Relaxed crystal structures

Al4V2O9 (P-3c1), relaxed in r2SCANh:
{"group": "P-3c1", "cell": {"a": 4.857, "c": 13.209}, "sites": [["Al", "4d", "1/3", "2/3", 0.0179], ["Al", "4d", "1/3", "2/3", 0.3158], ["V", "4c", 0, 0, 0.1459], ["O", "6f", 0.3187, 0, 0.25], ["O", "12g", 0.027, 0.3762, 0.9185]]}

Li7Ni5V6O24 (P-1), relaxed in r2SCAN+U:
{"group": "P-1", "cell": {"a": 5.764, "b": 5.825, "c": 12.827, "alpha": 77.4, "beta": 77.21, "gamma": 89.71}, "sites": [["Li", "1a", 0, 0, 0], ["Li", "2i", 0.1579, 0.165, 0.1685], ["Li", "2i", 0.1682, 0.6722, 0.669], ["Li", "2i", 0.332, 0.3276, 0.3319], ["Ni", "1d", 0.5, 0, 0], ["Ni", "1f", 0.5, 0, 0.5], ["Ni", "1h", 0.5, 0.5, 0.5], ["Ni", "2i", 0.161, 0.6635, 0.1686], ["V", "2i", 0.0424, 0.7888, 0.4178], ["V", "2i", 0.2946, 0.5396, 0.917], ["V", "2i", 0.3783, 0.1287, 0.7473], ["O", "2i", 0.0783, 0.0609, 0.3415], ["O", "2i", 0.0822, 0.5915, 0.3352], ["O", "2i", 0.0892, 0.5784, 0.8364], ["O", "2i", 0.0957, 0.0922, 0.8274], ["O", "2i", 0.2494, 0.2512, 0.5009], ["O", "2i", 0.2536, 0.7474, 0.0009], ["O", "2i", 0.2596, 0.7507, 0.4996], ["O", "2i", 0.2591, 0.2595, 0.9958], ["O", "2i", 0.4202, 0.9284, 0.6635], ["O", "2i", 0.4192, 0.4054, 0.6652], ["O", "2i", 0.4171, 0.9118, 0.1678], ["O", "2i", 0.4238, 0.4223, 0.1646]]}
